Relaxed crystal structures

ZrTiTe4 (P2/m), relaxed in r2SCAN+rVV10:
{"group": "P2/m", "cell": {"a": 6.744, "b": 3.889, "c": 6.658, "beta": 90.03}, "sites": [["Zr", "1a", 0, 0, 0], ["Ti", "1e", 0.5, 0.5, 0], ["Te", "2m", 0.344, 0, 0.2556], ["Te", "2n", 0.1768, 0.5, 0.735]]}

TiWO4 (C2/m), relaxed in r2SCAN+rVV10:
{"group": "C2/m", "cell": {"a": 9.361, "b": 5.782, "c": 4.711, "beta": 92.65}, "sites": [["W", "4g", 0, 0.7167, 0], ["Ti", "4i", 0.2433, 0, 0.5394], ["O", "8j", 0.1475, 0.2378, 0.3006], ["O", "4i", 0.3888, 0, 0.232], ["O", "4i", 0.1, 0, 0.8127]]}

TiReO4 (P2/c), relaxed in r2SCAN+rVV10:
{"group": "P2/c", "cell": {"a": 4.623, "b": 5.618, "c": 4.795, "beta": 91.79}, "sites": [["Re", "2e", 0, 0.1169, 0.25], ["Ti", "2f", 0.5, 0.6339, 0.25], ["O", "4g", 0.2525, 0.1362, 0.9164], ["O", "4g", 0.2643, 0.3698, 0.4143]]}

TiWO4 (Cmmm), relaxed in r2SCAN+rVV10:
{"group": "Cmmm", "cell": {"a": 6.579, "b": 6.838, "c": 5.727}, "sites": [["W", "4k", 0, 0, 0.274], ["Ti", "2b", 0.5, 0, 0], ["Ti", "2c", 0.5, 0, 0.5], ["O", "8o", 0.2967, 0, 0.2469], ["O", "4j", 0, 0.2207, 0.5], ["O", "4i", 0, 0.1956, 0]]}

TiWO4 (Cmcm), relaxed in r2SCAN+rVV10:
{"group": "Cmcm", "cell": {"a": 5.769, "b": 13.585, "c": 6.534}, "sites": [["W", "8g", 0.2167, 0.1269, 0.25], ["Ti", "4c", 0, 0.3909, 0.25], ["Ti", "4c", 0, 0.8647, 0.25], ["O", "16h", 0.2532, 0.1238, 0.5476], ["O", "4c", 0, 0.2395, 0.25], ["O", "4c", 0, 0.0128, 0.25], ["O", "4c", 0, 0.7233, 0.25], ["O", "4c", 0, 0.5308, 0.25]]}

TiWO4 (P21/c), relaxed in r2SCAN+rVV10:
{"group": "P2_1/c", "cell": {"a": 11.465, "b": 4.769, "c": 5.578, "beta": 121.97}, "sites": [["W", "4e", 0.1159, 0.9901, 0.027], ["Ti", "4e", 0.3773, 0.0152, 1.0092], ["O", "4e", 0.0545, 0.2217, 0.2375], ["O", "4e", 0.5524, 0.1891, 0.1916], ["O", "4e", 0.1964, 0.6967, 0.318], ["O", "4e", 0.7004, 0.6925, 0.2794]]}

TiTaO4 (Cmmm), relaxed in r2SCAN+rVV10:
{"group": "Cmmm", "cell": {"a": 6.574, "b": 6.719, "c": 3.028}, "sites": [["Ti", "2a", 0, 0, 0], ["Ta", "2c", 0.5, 0, 0.5], ["O", "4h", 0.1974, 0, 0.5], ["O", "4i", 0, 0.3033, 0]]}

TiWO4 (C2/m), relaxed in r2SCAN+rVV10:
{"group": "C2/m", "cell": {"a": 13.564, "b": 5.804, "c": 6.452, "beta": 90.04}, "sites": [["W", "8j", 0.1272, 0.2143, 0.2443], ["Ti", "4i", 0.3916, 0, 0.2753], ["Ti", "4i", 0.8637, 0, 0.2189], ["O", "8j", 0.1232, 0.2351, 0.544], ["O", "8j", 0.1238, 0.273, 0.9461], ["O", "4i", 0.241, 0, 0.2607], ["O", "4i", 0.0125, 0, 0.2352], ["O", "4i", 0.7235, 0, 0.2446], ["O", "4i", 0.5305, 0, 0.2596]]}

ScTiH4 (P4/mmm), relaxed in r2SCAN+rVV10:
{"group": "P4/mmm", "cell": {"a": 3.233, "c": 4.607}, "sites": [["Sc", "1a", 0, 0, 0], ["Ti", "1d", 0.5, 0.5, 0.5], ["H", "4i", 0, 0.5, 0.2681]]}

ScTiH4 (R-3m), relaxed in r2SCAN+rVV10:
{"group": "R-3m", "cell": {"a": 3.23, "c": 15.797}, "sites": [["Sc", "3a", 0, 0, 0], ["Ti", "3b", 0, 0, 0.5], ["H", "6c", 0, 0, 0.1299], ["H", "6c", 0, 0, 0.38]]}

ScTiH4 (R-3m), relaxed in rev-vdW-DF2:
{"group": "R-3m", "cell": {"a": 3.234, "c": 15.811}, "sites": [["Sc", "3a", 0, 0, 0], ["Ti", "3b", 0, 0, 0.5], ["H", "6c", 0, 0, 0.13], ["H", "6c", 0, 0, 0.38]]}

TiNbS4 (P2/m), relaxed in r2SCAN+rVV10:
{"group": "P2/m", "cell": {"a": 5.876, "b": 3.382, "c": 5.84, "beta": 90.11}, "sites": [["Nb", "1a", 0, 0, 0], ["Ti", "1e", 0.5, 0.5, 0], ["S", "2m", 0.3375, 0, 0.249], ["S", "2n", 0.1712, 0.5, 0.7447]]}

TiNbS4 (P63/mmc), relaxed in r2SCAN+rVV10:
{"group": "P6_3/mmc", "cell": {"a": 3.368, "c": 23.609}, "sites": [["Ti", "2a", 0, 0, 0], ["Nb", "2b", 0, 0, 0.25], ["S", "4f", "1/3", "2/3", 0.0603], ["S", "4f", "1/3", "2/3", 0.6844]]}

TiNbS4 (P-3m1), relaxed in r2SCAN+rVV10:
{"group": "P-3m1", "cell": {"a": 3.391, "c": 11.647}, "sites": [["Ti", "1a", 0, 0, 0], ["Nb", "1b", 0, 0, 0.5], ["S", "2d", "1/3", "2/3", 0.1215], ["S", "2d", "1/3", "2/3", 0.6306]]}
